Relaxed structures: Cu10Sn3 with Pd on 2 of 20 Cu sites and Al on 1 of 6 Sn sites

The cell and atoms relaxed within their starting symmetry. The learned potential PET-MAD chose the sites of any additives.

The crystal (AlCu18Pd2Sn5), relaxed in r2SCAN:
26
Lattice="7.2954 -0.0042 0.017 -3.6513 6.2745 -0.0195 0.0185 -0.0136 7.8867" pbc="T T T"
Cu 4.851 0.171 0.391
Cu -0.04 4.218 0.405
Pd 1.352 2.006 0.529
Cu 4.716 4.081 0.526
Sn -0.998 1.998 1.84
Cu 3.686 2.097 1.825
Sn 2.383 4.382 1.794
Sn -1.346 6.101 1.834
Cu 4.716 4.064 3.135
Pd 4.882 0.115 3.201
Cu 1.429 2.003 3.185
Cu -0.02 4.096 3.235
Cu -3.616 6.265 4.116
Cu 3.668 2.083 4.446
Cu -1.134 2.204 4.509
Cu 2.252 4.208 4.475
Cu -1.114 6.106 4.481
Al 5.014 0.142 5.757
Sn 1.259 1.904 5.762
Cu 0.039 4.243 5.755
Sn 4.679 4.243 5.779
Cu -1.151 2.19 7.049
Cu 2.219 4.267 7.03
Cu -1.077 6.111 7.047
Cu 3.695 2.071 7.102
Cu 3.619 6.241 7.391
